Relaxed structures: V3MnIr4

In V3MnIr4, one Ir atom in 16 (site 2 of 2) was replaced by Co, Ni or Ru. All runs used one cell of 32 atoms, in which the atoms and the lattice relaxed.

V3MnIr4 (Cmmm), spin-polarized, relaxed in PBEsol:
{"group": "Cmmm", "cell": {"a": 7.224, "b": 7.676, "c": 3.826}, "sites": [["Ir", "4e", 0.25, 0.25, 0], ["Ir", "4h", 0.2384, 0, 0.5], ["Mn", "2b", 0, 0.5, 0], ["V", "2a", 0, 0, 0], ["V", "4j", 0, 0.2757, 0.5]]}

Co substituting for Ir (site 2 of 2) in V3MnIr4 (Cmmm), 1 in 16, spin-polarized, relaxed in PBEsol (doubtful):
{"group": "Fmm2", "cell": {"a": 7.621, "b": 15.304, "c": 14.405}, "sites": [["Co", "4a", 0, 0, 0.874], ["Ir", "4a", 0, 0, 0.1359], ["Ir", "4a", 0, 0, 0.3663], ["Ir", "4a", 0, 0, 0.6284], ["Ir", "8c", 0, 0.249, 0.3815], ["Ir", "8c", 0, 0.2496, 0.1185], ["Ir", "16e", 0.2451, 0.123, 0.8749], ["Ir", "16e", 0.25, 0.1248, 0.1243], ["Mn", "8b", 0.25, 0.25, 0.25], ["Mn", "8d", 0.248, 0, 0.999], ["V", "8b", 0.25, 0.25, 0.0004], ["V", "8c", 0, 0.1083, 0.9988], ["V", "8c", 0, 0.1114, 0.4984], ["V", "8c", 0, 0.1364, 0.7502], ["V", "8c", 0, 0.1383, 0.2497], ["V", "8d", 0.2366, 0, 0.7527]]}

Co substituting for Ir (site 2 of 2) in V3MnIr4 (Cmmm), 1 in 16, spin-polarized, relaxed in r2SCAN (doubtful):
{"group": "Fmm2", "cell": {"a": 7.843, "b": 15.588, "c": 14.272}, "sites": [["Co", "4a", 0, 0, 0.8669], ["Ir", "4a", 0, 0, 0.1378], ["Ir", "4a", 0, 0, 0.3655], ["Ir", "4a", 0, 0, 0.6358], ["Ir", "8c", 0, 0.2493, 0.385], ["Ir", "8c", 0, 0.2495, 0.1148], ["Ir", "16e", 0.2469, 0.1237, 0.8743], ["Ir", "16e", 0.2499, 0.1248, 0.6245], ["Mn", "8b", 0.25, 0.25, 0.2499], ["Mn", "8d", 0.2473, 0, 0.9988], ["V", "8b", 0.25, 0.25, 0.0008], ["V", "8c", 0, 0.1114, 0.9983], ["V", "8c", 0, 0.1133, 0.4997], ["V", "8c", 0, 0.1348, 0.7504], ["V", "8c", 0, 0.1366, 0.2497], ["V", "8d", 0.2453, 0, 0.752]]}

Ni substituting for Ir (site 2 of 2) in V3MnIr4 (Cmmm), 1 in 16, spin-polarized, relaxed in PBEsol:
{"group": "Fmm2", "cell": {"a": 7.595, "b": 15.275, "c": 14.499}, "sites": [["Ir", "4a", 0, 0, 0.1284], ["Ir", "4a", 0, 0, 0.3689], ["Ir", "4a", 0, 0, 0.8695], ["Ir", "8c", 0, 0.2481, 0.1203], ["Ir", "8c", 0, 0.2495, 0.3798], ["Ir", "16e", 0.2445, 0.1227, 0.6255], ["Ir", "16e", 0.2499, 0.125, 0.3756], ["Mn", "8b", 0.25, 0.25, 0.25], ["Mn", "8d", 0.2484, 0, 0.5006], ["Ni", "4a", 0, 0, 0.6267], ["V", "8b", 0.25, 0.25, 0.5], ["V", "8c", 0, 0.1125, 0.5008], ["V", "8c", 0, 0.1135, 0.0003], ["V", "8c", 0, 0.1353, 0.7498], ["V", "8c", 0, 0.1359, 0.2505], ["V", "8d", 0.2451, 0, 0.7489]]}

Ni substituting for Ir (site 2 of 2) in V3MnIr4 (Cmmm), 1 in 16, spin-polarized, relaxed in r2SCAN (doubtful):
{"group": "Fmm2", "cell": {"a": 7.792, "b": 15.576, "c": 14.373}, "sites": [["Ir", "4a", 0, 0, 0.1351], ["Ir", "4a", 0, 0, 0.3663], ["Ir", "4a", 0, 0, 0.6329], ["Ir", "8c", 0, 0.2481, 0.383], ["Ir", "8c", 0, 0.2498, 0.1169], ["Ir", "16e", 0.2447, 0.1229, 0.8744], ["Ir", "16e", 0.2497, 0.1249, 0.6245], ["Mn", "8b", 0.25, 0.25, 0.2501], ["Mn", "8d", 0.2476, 0, 0.9993], ["Ni", "4a", 0, 0, 0.871], ["V", "8b", 0.25, 0.25, 0.0005], ["V", "8c", 0, 0.1151, 0.4991], ["V", "8c", 0, 0.1162, 0], ["V", "8c", 0, 0.1315, 0.7508], ["V", "8c", 0, 0.1349, 0.2495], ["V", "8d", 0.2451, 0, 0.7506]]}

Ru substituting for Ir (site 2 of 2) in V3MnIr4 (Cmmm), 1 in 16, spin-polarized, relaxed in PBEsol:
{"group": "Fmm2", "cell": {"a": 7.685, "b": 15.364, "c": 14.358}, "sites": [["Ir", "4a", 0, 0, 0.1312], ["Ir", "4a", 0, 0, 0.369], ["Ir", "4a", 0, 0, 0.6343], ["Ir", "8c", 0, 0.2493, 0.8823], ["Ir", "8c", 0, 0.2498, 0.1178], ["Ir", "16e", 0.249, 0.1252, 0.375], ["Ir", "16e", 0.2497, 0.1249, 0.1251], ["Mn", "8b", 0.25, 0.25, 0.2499], ["Mn", "8d", 0.2497, 0, 0.4999], ["Ru", "4a", 0, 0, 0.8651], ["V", "8b", 0.25, 0.25, 0.0003], ["V", "8c", 0, 0.1089, 0.9979], ["V", "8c", 0, 0.1108, 0.5007], ["V", "8c", 0, 0.1391, 0.25], ["V", "8c", 0, 0.1395, 0.75], ["V", "8d", 0.2483, 0, 0.2512]]}

Ru substituting for Ir (site 2 of 2) in V3MnIr4 (Cmmm), 1 in 16, spin-polarized, relaxed in r2SCAN (doubtful):
{"group": "Fmm2", "cell": {"a": 7.896, "b": 15.635, "c": 14.22}, "sites": [["Ir", "4a", 0, 0, 0.1353], ["Ir", "4a", 0, 0, 0.3651], ["Ir", "4a", 0, 0, 0.6377], ["Ir", "8c", 0, 0.2492, 0.8862], ["Ir", "8c", 0, 0.2496, 0.114], ["Ir", "16e", 0.2488, 0.1254, 0.3749], ["Ir", "16e", 0.2499, 0.1249, 0.1251], ["Mn", "8b", 0.25, 0.25, 0.2499], ["Mn", "8d", 0.2496, 0, 0.4998], ["Ru", "4a", 0, 0, 0.8612], ["V", "8b", 0.25, 0.25, 0.0004], ["V", "8c", 0, 0.1107, 0.998], ["V", "8c", 0, 0.1127, 0.5006], ["V", "8c", 0, 0.1373, 0.2499], ["V", "8c", 0, 0.1379, 0.75], ["V", "8d", 0.2498, 0, 0.2516]]}
